Relaxed point defects in Ga7AlSb8 (F-43m)

Each is one defect in a periodic cell, named by the atoms that it adds and removes. Nearby atoms may have rearranged, and its site needn't be the most stable one. Unless it was free, the lattice is the bulk crystal's, which may come from another functional.

One Sb vacancy (Al4Ga28Sb31, charge -3), loosely relaxed in r2SCAN+rVV10:
63
Lattice="0 12.2223 0 -12.2223 0 0 0 0 12.2223" pbc="T T T"
Ga -12.19 0.03 0.009
Ga -3.019 3.068 0.004
Ga -6.125 6.096 0.031
Ga -9.149 9.202 0.003
Al -6.096 0.036 0.062
Ga -9.088 3.13 0.086
Al -12.18 6.123 0.062
Sb -4.569 4.555 1.54
Sb -7.664 7.651 1.543
Sb -1.479 1.553 1.556
Sb -1.559 7.648 1.554
Sb -10.664 10.743 1.555
Sb -4.571 10.66 1.556
Sb -7.532 1.679 1.674
Sb -10.544 4.681 1.675
Ga -0.012 9.203 3.047
Ga -9.119 0.083 3.081
Ga -12.139 3.094 3.083
Ga -3.123 6.144 3.1
Ga -6.074 9.096 3.104
Ga -3.02 12.209 3.05
Ga -6.088 3.347 3.399
Ga -8.879 6.128 3.395
Sb -4.53 1.517 4.585
Sb -1.524 4.587 4.587
Sb -10.707 7.688 4.58
Sb -7.631 10.695 4.588
Sb -1.551 10.669 4.619
Sb -10.561 1.657 4.655
Sb -4.87 7.347 4.715
Al -7.152 5.074 4.989
Ga -8.855 3.368 5.987
Ga -3.178 9.038 6.039
Al -12.169 0.048 6.094
Ga -6.101 0.019 6.12
Ga -12.203 6.118 6.119
Ga -3.053 3.058 6.164
Ga -9.163 9.161 6.158
Sb -4.779 4.634 7.397
Sb -7.587 7.433 7.39
Sb -7.638 1.572 7.628
Sb -10.649 4.583 7.628
Sb -1.562 7.628 7.631
Sb -4.586 10.658 7.627
Sb -1.483 1.549 7.677
Sb -10.668 10.732 7.675
Ga -6.03 3.066 9.125
Ga -3.154 6.042 9.06
Ga -9.151 6.187 9.123
Ga -6.167 9.06 9.052
Ga -9.122 0.05 9.19
Ga -12.166 3.094 9.192
Ga -0.009 9.182 9.15
Ga -3.033 12.208 9.151
Sb -4.547 1.522 10.705
Sb -7.617 4.599 10.654
Sb -1.524 4.603 10.683
Sb -4.617 7.598 10.657
Sb -10.693 7.673 10.704
Sb -7.612 10.689 10.678
Sb -1.517 10.7 10.711
Sb -10.634 1.583 10.759
Ga -3.075 9.145 12.189

One Sb vacancy (Al4Ga28Sb31, charge -1), relaxed in r2SCAN+rVV10:
63
Lattice="0 12.2223 0 -12.2223 0 0 0 0 12.2223" pbc="T T T"
Ga -12.198 0.02 -0.001
Al -6.097 0.021 0.039
Ga -9.13 3.089 0.042
Ga -3.029 3.055 0.009
Al -12.198 6.121 0.037
Ga -6.112 6.104 0.006
Ga -9.16 9.19 0.007
Sb -4.58 4.581 1.55
Sb -7.633 7.64 1.547
Sb -1.472 1.56 1.558
Sb -1.552 7.644 1.559
Sb -10.659 10.744 1.557
Sb -4.572 10.667 1.558
Sb -7.572 1.669 1.656
Sb -10.548 4.65 1.656
Ga -3.031 0.013 3.023
Ga -12.206 9.186 3.022
Ga -9.132 0.08 3.09
Ga -12.135 3.088 3.09
Ga -3.119 6.151 3.104
Ga -6.064 9.1 3.104
Ga -6.17 3.374 3.318
Ga -8.842 6.053 3.316
Sb -4.59 1.552 4.604
Sb -1.525 4.592 4.578
Sb -10.666 7.628 4.605
Sb -7.625 10.692 4.578
Sb -1.539 10.679 4.614
Sb -10.526 1.691 4.662
Sb -4.828 7.389 4.717
Al -6.948 5.275 5.379
Ga -8.793 3.424 5.985
Ga -3.155 9.064 6.041
Ga -6.13 0.017 6.128
Al -12.152 0.067 6.076
Ga -3.061 3.068 6.126
Ga -12.202 6.088 6.129
Ga -9.152 9.159 6.125
Sb -4.791 4.597 7.43
Sb -7.623 7.428 7.429
Sb -7.658 1.562 7.632
Sb -10.655 4.561 7.633
Sb -1.551 7.636 7.617
Sb -4.585 10.667 7.618
Sb -1.509 1.544 7.66
Sb -10.675 10.71 7.66
Ga -3.158 6.087 9.046
Ga -6.132 9.059 9.047
Ga -6.082 3.042 9.142
Ga -9.174 6.138 9.142
Ga -0.009 9.174 9.145
Ga -3.042 12.207 9.144
Ga -9.138 0.023 9.177
Ga -12.196 3.082 9.177
Sb -4.552 1.523 10.703
Sb -10.664 1.555 10.728
Sb -7.629 4.589 10.676
Sb -1.555 4.595 10.669
Sb -4.601 7.617 10.665
Sb -10.693 7.665 10.703
Sb -7.622 10.666 10.668
Sb -1.516 10.7 10.706
Ga -3.058 9.159 12.196

One Sb vacancy (Al4Ga28Sb31, charge -2, atomic moments summing to 0.5 μB), loosely relaxed in r2SCAN+rVV10:
63
Lattice="0 12.2223 0 -12.2223 0 0 0 0 12.2223" pbc="T T T"
Ga -12.196 0.025 0
Ga -3.026 3.064 0.001
Ga -6.126 6.092 0.025
Ga -9.154 9.192 0.001
Al -6.101 0.039 0.054
Ga -9.117 3.102 0.082
Al -12.18 6.118 0.053
Sb -4.578 4.56 1.547
Sb -7.659 7.639 1.547
Sb -1.553 7.645 1.55
Sb -4.574 10.664 1.55
Sb -1.477 1.556 1.553
Sb -10.663 10.742 1.551
Sb -7.547 1.684 1.684
Sb -10.536 4.673 1.685
Ga 0.001 9.194 3.031
Ga -3.025 12.217 3.031
Ga -9.128 0.078 3.082
Ga -12.14 3.092 3.082
Ga -3.119 6.145 3.089
Ga -6.074 9.097 3.089
Ga -6.13 3.389 3.403
Ga -8.827 6.086 3.403
Sb -4.559 1.521 4.595
Sb -1.53 4.59 4.581
Sb -10.696 7.658 4.593
Sb -7.629 10.688 4.581
Sb -1.542 10.675 4.615
Sb -10.539 1.68 4.651
Sb -4.839 7.378 4.702
Al -6.99 5.226 5.207
Ga -8.805 3.415 5.957
Ga -3.163 9.056 6.041
Ga -6.119 0.012 6.128
Al -12.156 0.062 6.079
Ga -3.061 3.054 6.136
Ga -12.208 6.101 6.128
Ga -9.163 9.156 6.136
Sb -4.797 4.609 7.405
Sb -7.607 7.419 7.404
Sb -7.653 1.568 7.625
Sb -10.651 4.568 7.623
Sb -1.56 7.633 7.625
Sb -4.586 10.66 7.623
Sb -1.497 1.545 7.668
Sb -10.673 10.721 7.667
Ga -3.165 6.071 9.049
Ga -6.147 9.052 9.048
Ga -6.071 3.056 9.131
Ga -9.161 6.148 9.13
Ga -0.01 9.177 9.147
Ga -3.041 12.207 9.147
Ga -9.131 0.036 9.183
Ga -12.183 3.09 9.181
Sb -4.555 1.526 10.698
Sb -10.65 1.571 10.745
Sb -7.634 4.585 10.674
Sb -1.541 4.603 10.673
Sb -4.617 7.601 10.667
Sb -10.69 7.663 10.698
Sb -7.615 10.677 10.672
Sb -1.52 10.697 10.708
Ga -3.07 9.148 12.189

One Ga vacancy (Al4Ga27Sb32, charge -3), loosely relaxed in r2SCAN+rVV10:
63
Lattice="0 12.2223 0 -12.2223 0 0 0 0 12.2223" pbc="T T T"
Al -0.002 6.106 0.006
Al -6.116 12.22 0.007
Ga -3.014 3.022 0.063
Ga -9.203 9.212 0.062
Sb -1.341 1.44 1.342
Sb -10.784 10.884 1.342
Sb -7.659 1.54 1.537
Sb -10.681 4.566 1.539
Sb -4.575 4.595 1.53
Sb -7.628 7.648 1.528
Sb -1.507 7.701 1.514
Sb -4.523 10.713 1.514
Ga -2.965 0.112 2.971
Ga -0.058 3.018 3.013
Ga -6.106 3.055 3.05
Ga -3.027 6.147 3.029
Ga -6.076 9.193 3.03
Ga -12.1 9.253 2.971
Ga -9.197 12.157 3.014
Ga -9.16 6.113 3.053
Sb -1.505 10.709 4.525
Sb -10.695 1.521 4.562
Sb -4.568 1.525 4.578
Sb -7.65 4.567 4.589
Sb -1.527 4.592 4.575
Sb -10.694 7.648 4.581
Sb -4.573 7.648 4.575
Sb -7.625 10.694 4.58
Ga -6.118 0.015 6.122
Ga -9.185 3.038 6.123
Ga -3.046 3.061 6.116
Ga -12.208 6.098 6.12
Al -6.109 6.111 6.111
Ga -9.162 9.177 6.118
Ga -3.026 9.194 6.077
Al -0.002 12.219 6.119
Sb -1.527 7.642 7.627
Sb -4.575 10.694 7.629
Sb -7.68 1.5 7.682
Sb -1.53 1.54 7.662
Sb -10.722 4.541 7.683
Sb -4.588 4.571 7.657
Sb -7.649 7.634 7.656
Sb -10.681 10.692 7.664
Ga -6.121 3.035 9.187
Ga -9.185 6.102 9.187
Ga -3.046 6.112 9.169
Ga -6.107 9.174 9.168
Ga -0.064 9.209 9.198
Ga -3.008 12.157 9.201
Ga -9.277 0.072 9.286
Ga -12.15 2.942 9.284
Sb -4.559 1.52 10.699
Sb -7.68 4.541 10.722
Sb -1.532 4.563 10.686
Sb -4.573 7.647 10.703
Sb -10.7 7.663 10.699
Sb -7.656 10.689 10.687
Sb -1.339 10.878 10.787
Sb -10.987 1.235 10.995
Ga -2.968 9.254 12.113
Ga -9.28 2.946 12.156
Ga -6.122 6.102 12.21

One Al vacancy (Al3Ga28Sb32, charge -3), loosely relaxed in r2SCAN+rVV10:
63
Lattice="0 12.2223 0 -12.2223 0 0 0 0 12.2223" pbc="T T T"
Ga -6.109 6.112 0
Al -0.011 6.113 0.009
Ga -3.072 9.148 0.01
Al -6.107 12.209 0.011
Sb -7.648 1.541 1.526
Sb -1.534 1.518 1.533
Sb -10.68 4.571 1.524
Sb -4.578 4.583 1.543
Sb -7.639 7.642 1.542
Sb -10.702 10.685 1.533
Sb -1.572 7.611 1.571
Sb -4.609 10.646 1.572
Ga -6.176 3.103 3.093
Ga 0.001 3.058 3.057
Ga -9.117 6.041 3.088
Ga -0.011 9.148 3.068
Ga -9.161 12.219 3.056
Ga -3.072 12.209 3.068
Ga -3.171 6.181 3.172
Ga -6.04 9.047 3.172
Sb -10.683 1.536 4.586
Sb -4.586 1.549 4.586
Sb -1.545 4.581 4.58
Sb -10.671 7.631 4.582
Sb -7.638 10.675 4.58
Sb -1.569 10.652 4.603
Sb -7.45 4.772 4.682
Sb -4.874 7.345 4.878
Ga -9.079 3.141 5.998
Ga -3.167 9.054 6.037
Ga -0.001 6.111 6.108
Ga -6.11 12.22 6.109
Al -0.007 12.208 6.106
Ga -3.096 3.103 6.177
Ga -9.112 9.116 6.174
Sb -4.691 4.772 7.443
Sb -7.444 7.526 7.446
Sb -1.524 1.54 7.644
Sb -7.614 1.582 7.617
Sb -10.641 4.606 7.616
Sb -1.543 7.644 7.637
Sb -10.674 10.69 7.643
Sb -4.577 10.679 7.637
Ga -9.137 0.03 9.137
Ga -12.191 3.083 9.138
Ga -5.995 3.143 9.08
Ga -3.098 6.044 9.107
Ga -9.081 6.226 9.079
Ga -6.174 9.122 9.11
Ga -3.057 0.002 9.162
Ga -12.221 9.166 9.16
Sb -7.615 4.608 10.639
Sb -10.685 1.536 10.682
Sb -4.587 1.538 10.688
Sb -1.528 4.579 10.675
Sb -10.685 7.635 10.685
Sb -4.585 7.632 10.668
Sb -7.641 10.693 10.675
Sb -1.536 10.687 10.703
Ga -12.215 0.005 12.214
Ga -9.137 3.082 12.186
Ga -3.054 3.063 12.221
Ga -9.159 9.166 12.218

One interstitial Sb atom (Al4Ga28Sb33, charge +1), relaxed in r2SCAN+rVV10:
65
Lattice="0 12.2223 0 -12.2223 0 0 0 0 12.2223" pbc="T T T"
Sb -7.699 1.489 1.427
Sb -10.729 4.524 1.429
Sb -1.518 1.522 1.488
Sb -4.565 4.595 1.5
Sb -1.556 7.649 1.505
Sb -7.625 7.661 1.498
Sb -10.7 10.703 1.489
Sb -4.567 10.667 1.502
Ga -6.009 2.852 2.83
Ga -9.367 6.219 2.83
Ga -0.027 3.07 3.016
Ga -3.052 6.114 3.049
Ga -6.103 9.174 3.047
Ga -0.102 9.26 2.98
Ga -2.959 12.119 2.98
Ga -9.153 12.194 3.018
Sb -4.425 1.428 4.502
Sb -10.746 1.477 4.491
Sb -10.791 7.794 4.503
Sb -1.502 4.61 4.565
Sb -4.621 7.601 4.564
Sb -7.609 10.72 4.564
Sb -1.559 10.66 4.598
Sb -6.736 3.513 5.234
Sb -8.7 5.48 5.23
Ga -3.021 3.061 6.07
Ga -0.01 6.189 6.077
Ga -3.097 9.122 6.109
Ga -9.156 9.199 6.069
Ga -6.028 12.209 6.077
Al -0.016 12.203 6.106
Ga -9.332 2.891 6.157
Al -6.086 6.137 6.222
Sb -1.532 1.54 7.615
Sb -1.532 7.664 7.641
Sb -10.678 10.689 7.615
Sb -4.555 10.686 7.641
Sb -7.582 1.477 7.668
Sb -10.744 4.639 7.67
Sb -4.47 4.611 7.678
Sb -7.609 7.751 7.681
Ga -3.032 0.004 9.144
Ga -12.215 9.19 9.144
Ga -0.035 3.039 9.158
Ga -6.059 3.089 9.151
Ga -3.001 6.136 9.213
Ga -9.131 6.162 9.152
Ga -6.085 9.22 9.215
Ga -9.182 12.188 9.159
Sb -10.686 1.536 10.643
Sb -4.572 1.522 10.665
Sb -7.603 4.617 10.655
Sb -1.522 4.58 10.701
Sb -10.7 7.648 10.665
Sb -4.567 7.653 10.69
Sb -7.641 10.7 10.701
Sb -1.51 10.711 10.678
Ga -9.147 3.075 12.122
Ga -12.197 0.024 12.184
Ga -3.057 3.035 12.194
Ga -6.094 6.128 12.205
Al -0.01 6.129 12.2
Ga -9.188 9.166 12.192
Ga -3.044 9.174 12.186
Al -6.09 12.212 12.199

One interstitial Sb atom (Al4Ga28Sb33, charge -1), relaxed in r2SCAN+rVV10:
65
Lattice="0 12.2223 0 -12.2223 0 0 0 0 12.2223" pbc="T T T"
Ga -6.093 6.059 0.004
Al -6.139 12.153 0.021
Sb -4.518 4.427 1.409
Sb -7.661 1.485 1.543
Sb -1.525 1.468 1.497
Sb -10.666 4.523 1.52
Sb -7.699 7.625 1.461
Sb -1.446 7.652 1.47
Sb -4.541 10.645 1.53
Sb -10.667 10.679 1.497
Ga -2.798 5.96 2.892
Ga -6.125 3.046 3.039
Ga -0.009 3.018 3.019
Ga -12.151 9.139 3.029
Ga -6.143 9.174 3.003
Ga -9.236 0.012 3.073
Ga -9.137 6.041 3.055
Ga -3.045 12.192 3.062
Sb -5.139 6.617 3.527
Sb -1.444 10.69 4.53
Sb -10.777 1.493 4.563
Sb -4.593 1.494 4.567
Sb -7.699 4.485 4.649
Sb -1.456 4.524 4.598
Sb -10.658 7.603 4.569
Sb -7.696 10.718 4.551
Sb -5.137 8.655 5.554
Ga -9.241 2.959 6.082
Ga -3.055 3.018 6.082
Ga -12.146 6.064 6.103
Al -6.072 6.128 6.056
Ga -9.137 9.122 6.126
Al -12.214 12.184 6.136
Ga -6.092 12.173 6.121
Ga -2.794 9.267 6.222
Sb -7.658 1.493 7.604
Sb -1.538 1.503 7.641
Sb -10.677 4.521 7.646
Sb -4.554 4.578 7.589
Sb -10.666 10.653 7.646
Sb -7.703 7.53 7.687
Sb -1.452 7.562 7.653
Sb -4.525 10.756 7.749
Ga 0.001 3.02 9.147
Ga -6.145 3.076 9.094
Ga -6.133 9.13 9.138
Ga 0 9.145 9.148
Ga -9.239 6.084 9.205
Ga -3.056 6.079 9.155
Ga -9.141 12.188 9.171
Ga -3.036 0.054 9.259
Sb -10.692 1.491 10.677
Sb -4.666 1.5 10.661
Sb -1.541 4.522 10.672
Sb -7.654 4.571 10.677
Sb -10.776 7.599 10.677
Sb -4.59 7.603 10.677
Sb -7.665 10.627 10.698
Sb -1.515 10.676 10.693
Ga -3.043 2.9 12.116
Ga -9.143 3.003 12.199
Al -12.217 6.031 12.212
Ga -9.246 9.093 12.166
Ga -3.045 9.124 12.191
Ga -12.2 12.18 12.213

One interstitial Sb atom (Al4Ga28Sb33, charge +2, atomic moments summing to 0.5 μB), relaxed in r2SCAN+rVV10:
65
Lattice="0 12.2223 0 -12.2223 0 0 0 0 12.2223" pbc="T T T"
Al -12.19 6.14 0.025
Ga -9.179 9.151 0.016
Sb -1.409 1.534 1.527
Sb -7.718 1.564 1.534
Sb -10.674 4.599 1.541
Sb -4.572 4.699 1.526
Sb -7.632 7.661 1.532
Sb -1.507 7.658 1.541
Sb -4.548 10.611 1.534
Sb -10.669 10.7 1.532
Sb -4.56 1.55 1.597
Ga -12.171 3.098 3.103
Ga -9.18 6.157 3.051
Ga -3.008 6.16 3.102
Ga -12.173 9.152 3.053
Ga -6.128 9.157 3.095
Ga -9.168 12.201 3.094
Ga -6.229 3.22 3.171
Ga -2.89 12.097 3.166
Sb -10.68 1.527 4.593
Sb -1.5 4.608 4.598
Sb -10.683 7.647 4.603
Sb -4.579 7.647 4.595
Sb -7.646 10.682 4.604
Sb -4.567 1.537 4.669
Sb -7.736 4.683 4.683
Sb -1.427 10.595 4.683
Ga -9.19 3.034 6.14
Ga -3.002 3.106 6.149
Ga -12.203 6.125 6.127
Ga -3.075 9.141 6.141
Ga -9.165 9.164 6.136
Ga -6.141 12.19 6.135
Al -12.188 0.01 6.157
Al -6.099 6.142 6.158
Sb -7.629 1.54 7.64
Sb -10.677 4.6 7.64
Sb -1.507 7.652 7.639
Sb -4.57 10.702 7.64
Sb -1.518 1.548 7.657
Sb -4.561 4.59 7.658
Sb -7.636 7.664 7.664
Sb -10.667 10.693 7.663
Ga -12.185 3.055 9.144
Ga -3.051 6.145 9.143
Ga -3.013 12.194 9.15
Ga -9.16 0.013 9.156
Ga -6.135 3.094 9.151
Ga -9.167 6.135 9.163
Ga -12.193 9.159 9.164
Ga -6.094 9.17 9.158
Sb -4.577 1.529 10.634
Sb -1.441 4.666 10.616
Sb -7.692 10.638 10.645
Sb -10.685 1.536 10.684
Sb -7.647 4.608 10.681
Sb -10.68 7.647 10.695
Sb -4.569 7.644 10.685
Sb -1.499 10.681 10.68
Ga -2.937 3.167 12.115
Ga -9.2 3.104 12.184
Ga -6.15 6.158 12.186
Ga -3.005 9.131 12.186
Al -6.191 12.14 12.165
Ga -12.173 12.18 12.185

Sb in place of one Al atom (Al7Ga56Sb65, charge +2), relaxed in r2SCAN+rVV10:
128
Lattice="-12.2223 0 12.2223 0 12.2223 12.2223 -12.2223 12.2223 0" pbc="T T T"
Ga -3.06 3.058 0.015
Ga -6.113 6.11 0.031
Ga -9.162 9.16 0.01
Ga -12.223 12.22 0.002
Sb -1.528 1.522 1.53
Sb -4.585 4.577 1.541
Sb -7.643 7.635 1.541
Sb -10.696 10.69 1.526
Ga -3.06 0.006 3.062
Ga -6.119 3.059 3.067
Ga -0.011 3.058 3.061
Ga -9.166 6.102 3.063
Ga -3.064 6.113 3.066
Ga -12.215 9.162 3.06
Ga -6.107 9.16 3.062
Ga -9.164 12.207 3.061
Sb -4.582 1.531 4.583
Sb -7.642 4.58 4.586
Sb -1.538 4.577 4.586
Sb -10.689 7.637 4.583
Sb -4.581 7.64 4.582
Sb -13.752 10.69 4.572
Sb -7.643 10.679 4.585
Sb -10.697 13.744 4.563
Ga -6.112 0.024 6.113
Ga -9.162 3.059 6.109
Ga -3.064 3.059 6.12
Ga -12.199 6.11 6.113
Al -6.113 6.114 6.113
Ga -0.029 6.11 6.113
Ga -9.166 9.16 6.12
Ga -3.061 9.159 6.109
Al -12.226 12.226 6.122
Ga -6.114 12.191 6.114
Ga -15.239 9.207 6.173
Ga -9.211 15.233 6.167
Sb -7.641 1.53 7.642
Sb -10.689 4.578 7.641
Sb -4.585 4.58 7.641
Sb -13.722 7.636 7.644
Sb -7.644 7.639 7.645
Sb -1.538 7.634 7.643
Sb -16.806 10.723 7.644
Sb -10.693 10.687 7.638
Sb -4.585 10.679 7.643
Sb -7.641 13.716 7.642
Sb -13.762 13.757 7.644
Sb -10.726 16.802 7.641
Ga -9.163 0.004 9.164
Ga -12.212 3.056 9.166
Ga -6.107 3.059 9.163
Ga -9.163 6.113 9.164
Ga -3.062 6.101 9.165
Ga -15.234 6.168 9.218
Ga -18.276 9.204 9.208
Ga -12.211 9.18 9.181
Ga -6.119 9.159 9.166
Ga -0.007 9.16 9.163
Ga -15.268 12.235 9.184
Ga -9.184 12.204 9.183
Ga -3.059 12.206 9.165
Ga -6.167 15.231 9.216
Ga -12.24 15.264 9.185
Ga -9.205 18.279 9.207
Sb -10.695 1.52 10.697
Sb -13.743 4.561 10.705
Sb -7.641 4.578 10.689
Sb -16.806 7.636 10.729
Sb -10.685 7.64 10.684
Sb -4.582 7.636 10.689
Sb -19.875 10.69 10.696
Sb -13.751 10.693 10.699
Sb -7.639 10.685 10.691
Sb -1.525 10.689 10.697
Sb -10.699 13.744 10.7
Sb -4.56 13.741 10.701
Sb -16.804 13.758 10.689
Sb -13.758 16.803 10.694
Sb -7.641 16.801 10.728
Sb -10.691 19.874 10.693
Ga -9.164 3.056 12.214
Al -12.224 6.132 12.225
Ga -6.112 6.11 12.199
Ga -15.27 9.18 12.241
Ga -9.182 9.18 12.21
Ga -3.059 9.16 12.216
Al -18.325 12.224 12.221
Ga -12.227 12.222 12.227
Al -6.124 12.225 12.227
Ga -15.269 15.267 12.214
Ga -9.186 15.264 12.243
Al -12.223 18.332 12.222
Sb -10.702 4.563 13.745
Sb -7.644 7.637 13.72
Sb -19.882 13.742 13.749
Sb -16.81 16.802 13.727
Sb -13.765 7.639 13.765
Sb -16.81 10.687 13.759
Sb -10.7 10.693 13.751
Sb -4.57 10.691 13.752
Sb -13.753 13.746 13.754
Sb -7.644 13.757 13.764
Sb -10.695 16.804 13.758
Sb -13.754 19.872 13.755
Ga -9.216 6.171 15.234
Ga -6.175 9.208 15.238
Ga -18.285 15.234 15.24
Ga -15.241 18.278 15.242
Ga -12.24 9.18 15.27
Ga -15.271 12.207 15.271
Ga -9.184 12.235 15.269
Ga -12.214 15.267 15.271
Sb -19.983 16.697 16.69
Sb -16.705 19.973 16.702
Sb -10.728 7.638 16.806
Sb -13.76 10.685 16.811
Sb -7.644 10.724 16.805
Sb -16.811 13.719 16.811
Sb -10.688 13.758 16.805
Sb -13.728 16.801 16.812
Ga -9.207 9.205 18.275
Al -12.221 12.222 18.324
Ga -15.239 15.231 18.288
Sb -18.328 18.316 18.333
Sb -10.695 10.69 19.875
Sb -13.746 13.74 19.884
Sb -16.69 16.692 19.986
Sb -19.962 19.965 19.961

Sb in place of one Ga atom (Al8Ga55Sb65, charge +2), relaxed in r2SCAN+rVV10:
128
Lattice="-12.2223 0 12.2223 0 12.2223 12.2223 -12.2223 12.2223 0" pbc="T T T"
Sb -4.593 4.587 1.54
Sb -7.625 7.618 1.545
Sb -1.632 1.635 1.63
Sb -10.577 10.576 1.655
Sb -4.593 1.534 4.592
Sb -7.64 4.575 4.581
Sb -1.54 4.586 4.592
Sb -10.677 7.618 4.6
Sb -4.58 7.637 4.581
Sb -13.758 10.685 4.609
Sb -7.625 10.672 4.6
Sb -10.688 13.755 4.608
Al -6.114 6.112 6.113
Ga -9.174 9.169 6.13
Al -12.227 12.225 6.136
Ga -15.276 15.271 6.123
Sb -7.631 1.535 7.631
Sb -10.682 4.587 7.632
Sb -4.581 4.578 7.639
Sb -13.749 7.64 7.642
Sb -7.645 7.64 7.646
Sb -1.543 7.62 7.626
Sb -16.807 10.695 7.642
Sb -4.6 10.673 7.626
Sb -7.647 13.745 7.646
Sb -10.701 16.799 7.645
Sb -10.695 10.687 7.652
Sb -13.762 13.753 7.657
Ga -9.171 6.121 9.172
Ga -12.227 9.169 9.175
Ga -6.128 9.169 9.175
Ga -15.278 12.216 9.175
Ga -9.174 12.22 9.174
Ga -18.321 15.274 9.167
Ga -12.224 15.272 9.174
Ga -15.275 18.315 9.172
Sb -10.59 1.644 10.585
Sb -1.653 10.581 10.575
Sb -13.761 4.605 10.689
Sb -7.632 4.587 10.682
Sb -16.805 7.643 10.697
Sb -10.688 7.647 10.688
Sb -4.598 7.621 10.68
Sb -19.85 10.687 10.694
Sb -13.75 10.693 10.7
Sb -7.654 10.686 10.695
Sb -10.698 13.746 10.697
Sb -16.798 13.754 10.688
Sb -4.609 13.756 10.686
Sb -13.758 16.788 10.695
Sb -7.646 16.799 10.7
Sb -10.693 19.841 10.692
Al -12.226 6.134 12.223
Ga -15.277 9.171 12.223
Ga -9.175 9.168 12.227
Al -18.321 12.226 12.223
Ga -12.224 12.223 12.223
Al -6.137 12.226 12.225
Ga -15.278 15.27 12.227
Ga -9.175 15.272 12.223
Ga -18.337 18.333 12.236
Al -12.228 18.314 12.226
Sb -12.217 24.428 12.221
Ga -21.346 15.327 12.28
Ga -15.331 21.34 12.275
Sb -7.642 7.64 13.749
Sb -10.7 10.693 13.749
Sb -13.751 13.744 13.75
Sb -16.805 16.801 13.747
Sb -10.691 4.605 13.758
Sb -13.76 7.648 13.759
Sb -16.801 10.689 13.753
Sb -4.609 10.688 13.755
Sb -19.848 13.756 13.762
Sb -7.658 13.753 13.761
Sb -10.696 16.79 13.756
Sb -13.762 19.84 13.761
Ga -15.275 6.119 15.276
Ga -18.319 9.167 15.275
Ga -12.223 9.17 15.276
Ga -15.276 12.22 15.274
Ga -9.175 12.216 15.278
Ga -21.342 12.275 15.334
Ga -24.389 15.32 15.323
Ga -18.327 15.292 15.292
Ga -12.226 15.27 15.276
Ga -6.124 15.271 15.276
Ga -21.378 18.343 15.292
Ga -15.296 18.322 15.295
Ga -9.171 18.313 15.275
Ga -12.277 21.336 15.334
Ga -18.345 21.376 15.293
Ga -15.322 24.391 15.323
Sb -10.697 7.642 16.803
Sb -13.756 10.687 16.798
Sb -7.642 10.695 16.805
Sb -16.802 13.747 16.801
Sb -10.689 13.754 16.796
Sb -19.865 16.802 16.806
Sb -13.748 16.801 16.803
Sb -16.806 19.862 16.805
Ga -15.274 9.167 18.32
Ga -18.335 12.243 18.335
Al -12.226 12.226 18.316
Ga -21.378 15.293 18.346
Ga -15.295 15.294 18.324
Ga -9.168 15.273 18.322
Ga -24.43 18.332 18.332
Al -18.342 18.339 18.339
Ga -12.239 18.331 18.337
Ga -21.381 21.381 18.327
Ga -15.296 21.375 18.347
Ga -18.334 24.434 18.334
Sb -10.696 10.688 19.844
Sb -13.765 13.757 19.843
Sb -16.808 16.804 19.863
Sb -19.873 19.867 19.872
Ga -15.334 12.277 21.341
Ga -12.284 15.327 21.343
Ga -24.398 21.34 21.344
Ga -21.347 24.394 21.343
Ga -18.347 15.294 21.376
Ga -21.382 18.323 21.381
Ga -15.295 18.344 21.376
Ga -18.33 21.381 21.381
Ga -15.325 15.321 24.388
Ga -18.332 18.332 24.429
Ga -21.344 21.337 24.4
